Relaxed crystal structures

YAgW2O8 (C2/m), relaxed in HSE06:
{"group": "C2/m", "cell": {"a": 9.927, "b": 10.737, "c": 7.246, "beta": 127.34}, "sites": [["Ag", "4i", 0.1876, 0, 0.5165], ["Y", "4g", 0, 0.1957, 0], ["W", "4h", 0, 0.3345, 0.5], ["W", "4i", 0.2924, 0, 0.0325], ["O", "4i", 0.0609, 0, 0.8694], ["O", "4i", 0.4801, 0, 0.6602], ["O", "8j", 0.0467, 0.2359, 0.3515], ["O", "8j", 0.1706, 0.3715, 0.084], ["O", "8j", 0.2255, 0.375, 0.7532]]}

AgBiW2O8 (C2/m), relaxed in HSE06:
{"group": "C2/m", "cell": {"a": 10.291, "b": 11.23, "c": 7.284, "beta": 128.53}, "sites": [["Ag", "4i", 0.2015, 0, 0.5113], ["Bi", "4g", 0, 0.2279, 0], ["W", "4h", 0, 0.3461, 0.5], ["W", "4i", 0.2799, 0, 0.0194], ["O", "4i", 0.061, 0, 0.8283], ["O", "4i", 0.4802, 0, 0.6566], ["O", "8j", 0.0533, 0.2514, 0.3621], ["O", "8j", 0.1711, 0.3781, 0.0914], ["O", "8j", 0.2229, 0.3806, 0.768]]}

RbLaW2O8 (C2/m), relaxed in HSE06:
{"group": "C2/m", "cell": {"a": 10.408, "b": 10.925, "c": 7.693, "beta": 126.09}, "sites": [["Rb", "4i", 0.1863, 0, 0.5327], ["La", "4g", 0, 0.1978, 0], ["W", "4h", 0, 0.3373, 0.5], ["W", "4i", 0.3027, 0, 0.0687], ["O", "4i", 0.085, 0, 0.9109], ["O", "4i", 0.4861, 0, 0.6533], ["O", "8j", 0.0435, 0.2398, 0.358], ["O", "8j", 0.1651, 0.3752, 0.0485], ["O", "8j", 0.2148, 0.3742, 0.731]]}

KLaW2O8 (C2/m), relaxed in HSE06:
{"group": "C2/m", "cell": {"a": 10.372, "b": 10.92, "c": 7.605, "beta": 126.59}, "sites": [["K", "4i", 0.1916, 0, 0.5276], ["La", "4g", 0, 0.1976, 0], ["W", "4h", 0, 0.337, 0.5], ["W", "4i", 0.2996, 0, 0.0594], ["O", "4i", 0.08, 0, 0.9002], ["O", "4i", 0.4858, 0, 0.6565], ["O", "8j", 0.0455, 0.2386, 0.36], ["O", "8j", 0.1698, 0.3755, 0.0609], ["O", "8j", 0.2161, 0.3751, 0.7353]]}

AgScW2O8 (C2/m), relaxed in HSE06:
{"group": "C2/m", "cell": {"a": 9.597, "b": 10.522, "c": 7.081, "beta": 127.07}, "sites": [["Ag", "4i", 0.1811, 0, 0.5235], ["Sc", "4g", 0, 0.2006, 0], ["W", "4h", 0, 0.3328, 0.5], ["W", "4i", 0.2881, 0, 0.0272], ["O", "4i", 0.0523, 0, 0.8622], ["O", "4i", 0.4784, 0, 0.6583], ["O", "8j", 0.0435, 0.2345, 0.3394], ["O", "8j", 0.1667, 0.3677, 0.0838], ["O", "8j", 0.2345, 0.372, 0.7598]]}

KYW2O8 (C2/m), relaxed in HSE06:
{"group": "C2/m", "cell": {"a": 10.019, "b": 10.571, "c": 7.402, "beta": 125.71}, "sites": [["K", "4i", 0.186, 0, 0.5242], ["Y", "4g", 0, 0.1949, 0], ["W", "4h", 0, 0.3332, 0.5], ["W", "4i", 0.2998, 0, 0.0561], ["O", "4i", 0.0752, 0, 0.8969], ["O", "4i", 0.4834, 0, 0.6562], ["O", "8j", 0.0427, 0.2336, 0.3482], ["O", "8j", 0.164, 0.3704, 0.0614], ["O", "8j", 0.2219, 0.3716, 0.7377]]}

KScW2O8 (C2/m), relaxed in HSE06:
{"group": "C2/m", "cell": {"a": 9.733, "b": 10.286, "c": 7.214, "beta": 124.93}, "sites": [["K", "4i", 0.182, 0, 0.5215], ["Sc", "4g", 0, 0.1979, 0], ["W", "4h", 0, 0.3311, 0.5], ["W", "4i", 0.2975, 0, 0.052], ["O", "4i", 0.0702, 0, 0.8931], ["O", "4i", 0.4815, 0, 0.6562], ["O", "8j", 0.0399, 0.2309, 0.3365], ["O", "8j", 0.1589, 0.3656, 0.0617], ["O", "8j", 0.2274, 0.3689, 0.741]]}
